Relaxed structures from a DFT study of cyclo[SiSiSi] adsorbed on Rh(211)

They can include metastable forms and reference structures, such as a clean host or a free molecule. Learned potentials proposed many of the starting structures, and made any amorphous part.

A slab (Rh72Si3), relaxed in rev-vdW-DF2 with the first 36 atoms held:
75
Lattice="10.4379 0 0 -2.0876 10.227 0 0 0 22.5" pbc="T T F"
Rh 9.394 0.852 6
Rh 7.307 2.557 6
Rh 5.219 4.261 6
Rh 3.131 5.966 6
Rh 1.044 7.67 6
Rh -1.044 9.375 6
Rh 3.479 0 6.778
Rh 1.392 1.704 6.778
Rh -0.696 3.409 6.778
Rh 7.654 5.114 6.778
Rh 5.567 6.818 6.778
Rh 3.479 8.523 6.778
Rh 5.915 0.852 7.556
Rh 3.827 2.557 7.556
Rh 1.74 4.261 7.556
Rh -0.348 5.966 7.556
Rh 8.002 7.67 7.556
Rh 5.915 9.375 7.556
Rh 0 0 8.334
Rh 8.35 1.704 8.334
Rh 6.263 3.409 8.334
Rh 4.175 5.114 8.334
Rh 2.088 6.818 8.334
Rh 0 8.523 8.334
Rh 2.436 0.852 9.112
Rh 0.348 2.557 9.112
Rh 8.698 4.261 9.112
Rh 6.611 5.966 9.112
Rh 4.523 7.67 9.112
Rh 2.436 9.375 9.112
Rh 6.959 0 9.89
Rh 4.871 1.704 9.89
Rh 2.783 3.409 9.89
Rh 0.696 5.114 9.89
Rh -1.392 6.818 9.89
Rh 6.959 8.523 9.89
Rh 5.223 4.229 10.618
Rh 3.134 5.946 10.613
Rh 1.024 7.668 10.613
Rh -1.076 9.373 10.618
Rh 9.379 0.845 10.654
Rh 7.302 2.541 10.654
Rh 1.375 1.684 11.409
Rh 9.734 3.399 11.405
Rh 7.638 5.093 11.409
Rh 5.552 6.794 11.403
Rh 1.371 10.208 11.404
Rh 3.462 8.502 11.45
Rh 5.905 0.829 12.195
Rh 3.833 2.551 12.186
Rh 1.735 4.264 12.198
Rh -0.344 5.962 12.198
Rh 7.996 7.675 12.186
Rh 5.894 9.361 12.195
Rh 2.096 6.828 12.944
Rh 10.422 0.017 13.037
Rh 8.366 1.724 13.031
Rh 6.283 3.397 13.037
Rh 4.232 5.082 12.965
Rh -0.042 8.572 12.965
Rh 2.421 0.862 13.705
Rh 0.346 2.569 13.715
Rh 8.711 4.262 13.715
Rh 6.623 5.954 13.705
Rh 4.5 7.574 13.948
Rh 2.345 9.333 13.948
Rh 4.824 1.697 14.436
Rh 6.96 8.474 14.436
Rh 4.855 10.208 14.449
Rh 2.8 3.389 14.464
Rh 9.023 6.831 14.464
Rh 0.752 5.182 14.557
Si 3.092 5.737 14.907
Si 0.827 7.586 14.907
Si 3.663 8.748 15.805

A slab (Rh72Si3), relaxed in rev-vdW-DF2 with the first 36 atoms held:
75
Lattice="10.4379 0 0 -2.0876 10.227 0 0 0 22.5" pbc="T T F"
Rh 9.394 0.852 6
Rh 7.307 2.557 6
Rh 5.219 4.261 6
Rh 3.131 5.966 6
Rh 1.044 7.67 6
Rh -1.044 9.375 6
Rh 3.479 0 6.778
Rh 1.392 1.704 6.778
Rh -0.696 3.409 6.778
Rh 7.654 5.114 6.778
Rh 5.567 6.818 6.778
Rh 3.479 8.523 6.778
Rh 5.915 0.852 7.556
Rh 3.827 2.557 7.556
Rh 1.74 4.261 7.556
Rh -0.348 5.966 7.556
Rh 8.002 7.67 7.556
Rh 5.915 9.375 7.556
Rh 0 0 8.334
Rh 8.35 1.704 8.334
Rh 6.263 3.409 8.334
Rh 4.175 5.114 8.334
Rh 2.088 6.818 8.334
Rh 0 8.523 8.334
Rh 2.436 0.852 9.112
Rh 0.348 2.557 9.112
Rh 8.698 4.261 9.112
Rh 6.611 5.966 9.112
Rh 4.523 7.67 9.112
Rh 2.436 9.375 9.112
Rh 6.959 0 9.89
Rh 4.871 1.704 9.89
Rh 2.783 3.409 9.89
Rh 0.696 5.114 9.89
Rh -1.392 6.818 9.89
Rh 6.959 8.523 9.89
Rh 9.389 0.846 10.665
Rh 7.298 2.544 10.658
Rh 5.212 4.25 10.657
Rh 3.123 5.956 10.665
Rh 1.034 7.662 10.657
Rh -1.055 9.364 10.658
Rh 1.389 1.672 11.399
Rh 9.711 3.4 11.399
Rh 7.633 5.088 11.395
Rh 5.56 6.8 11.39
Rh 3.463 8.512 11.39
Rh 1.371 10.201 11.395
Rh 5.904 0.854 12.179
Rh 3.823 2.55 12.176
Rh 1.737 4.258 12.2
Rh -0.354 5.96 12.176
Rh 8.006 7.66 12.179
Rh 5.914 9.374 12.175
Rh 8.332 1.691 13.037
Rh 6.252 3.406 13.036
Rh 4.189 5.127 13.022
Rh 2.098 6.834 13.023
Rh -0.001 8.511 13.036
Rh 8.341 10.206 13.037
Rh 0.314 2.516 13.731
Rh 6.608 5.959 13.697
Rh 4.518 7.664 13.692
Rh 2.429 9.371 13.697
Rh 2.438 0.822 13.788
Rh 8.668 4.257 13.788
Rh 4.883 1.66 14.428
Rh 9 6.821 14.428
Rh 6.913 8.482 14.418
Rh 4.84 10.175 14.418
Rh 2.808 3.399 14.518
Rh 0.681 5.135 14.518
Si 1.444 1.746 15.693
Si -0.666 3.468 15.694
Si 1.787 4.319 16.369

A slab (Rh72Si3), relaxed in rev-vdW-DF2 with the first 36 atoms held:
75
Lattice="10.4379 0 0 -2.0876 10.227 0 0 0 22.5" pbc="T T F"
Rh 9.394 0.852 6
Rh 7.307 2.557 6
Rh 5.219 4.261 6
Rh 3.131 5.966 6
Rh 1.044 7.67 6
Rh -1.044 9.375 6
Rh 3.479 0 6.778
Rh 1.392 1.704 6.778
Rh -0.696 3.409 6.778
Rh 7.654 5.114 6.778
Rh 5.567 6.818 6.778
Rh 3.479 8.523 6.778
Rh 5.915 0.852 7.556
Rh 3.827 2.557 7.556
Rh 1.74 4.261 7.556
Rh -0.348 5.966 7.556
Rh 8.002 7.67 7.556
Rh 5.915 9.375 7.556
Rh 0 0 8.334
Rh 8.35 1.704 8.334
Rh 6.263 3.409 8.334
Rh 4.175 5.114 8.334
Rh 2.088 6.818 8.334
Rh 0 8.523 8.334
Rh 2.436 0.852 9.112
Rh 0.348 2.557 9.112
Rh 8.698 4.261 9.112
Rh 6.611 5.966 9.112
Rh 4.523 7.67 9.112
Rh 2.436 9.375 9.112
Rh 6.959 0 9.89
Rh 4.871 1.704 9.89
Rh 2.783 3.409 9.89
Rh 0.696 5.114 9.89
Rh -1.392 6.818 9.89
Rh 6.959 8.523 9.89
Rh 9.399 0.82 10.618
Rh 7.309 2.537 10.613
Rh 5.199 4.259 10.613
Rh 3.099 5.964 10.618
Rh 1.029 7.663 10.654
Rh -1.048 9.359 10.654
Rh 1.376 1.684 11.409
Rh 9.727 3.385 11.403
Rh 5.546 6.799 11.403
Rh 3.462 8.502 11.409
Rh 1.384 10.217 11.405
Rh 7.638 5.093 11.45
Rh 5.911 0.855 12.198
Rh 3.831 2.553 12.198
Rh 1.733 4.266 12.186
Rh -0.368 5.952 12.195
Rh 7.993 7.647 12.195
Rh 5.921 9.369 12.186
Rh 6.271 3.419 12.944
Rh 8.407 1.673 12.965
Rh 4.133 5.163 12.965
Rh 2.071 6.835 13.037
Rh 0.016 8.541 13.03
Rh -2.067 10.214 13.037
Rh 2.448 0.853 13.715
Rh 0.36 2.544 13.705
Rh 4.508 7.68 13.705
Rh 2.434 9.387 13.714
Rh 8.675 4.164 13.949
Rh 6.52 5.924 13.949
Rh 0.698 5.065 14.436
Rh 9.03 6.799 14.449
Rh 6.911 8.514 14.436
Rh 2.76 3.421 14.464
Rh 4.888 10.207 14.464
Rh 4.927 1.773 14.557
Si 7.268 2.327 14.907
Si 5.002 4.177 14.907
Si 7.839 5.34 15.805
